Relaxed surfaces of LaScGe (I4/mmm)

Miller indices refer to the conventional cell with roughly a = 4.3 Å, c = 15.8 Å. A slab's termination, or an adsorbate's site, needn't be the most stable one. Unless it was free, the lattice is the bulk crystal's, which may come from another functional.

A (001) slab (4 Ge, 4 La and 4 Sc atoms, net moment 1.5 μB), relaxed in PBEsol:
12
Lattice="4.307 0 0 0 4.307 0 0 0 29.3505" pbc="T T F"
La 0 0 7.896
Ge 2.153 2.153 8.718
Sc 2.153 0 10.66
Sc 0 2.153 10.66
Ge 2.153 2.153 12.563
La 0 0 13.53
La 2.153 2.153 15.82
Ge 0 0 16.788
Sc 2.153 0 18.69
Sc 0 2.153 18.69
Ge 0 0 20.632
La 2.153 2.153 21.455

A (001) slab with La2 beyond the crystal's formula (2 Ge, 4 La and 2 Sc atoms), relaxed in PBEsol:
8
Lattice="4.307 0 0 0 4.307 0 0 0 25.9937" pbc="T T F"
La 0 0 8.099
La 2.153 2.153 10.154
Ge 0 0 11.092
Sc 2.153 0 12.997
Sc 0 2.153 12.997
Ge 0 0 14.901
La 2.153 2.153 15.84
La 0 0 17.895
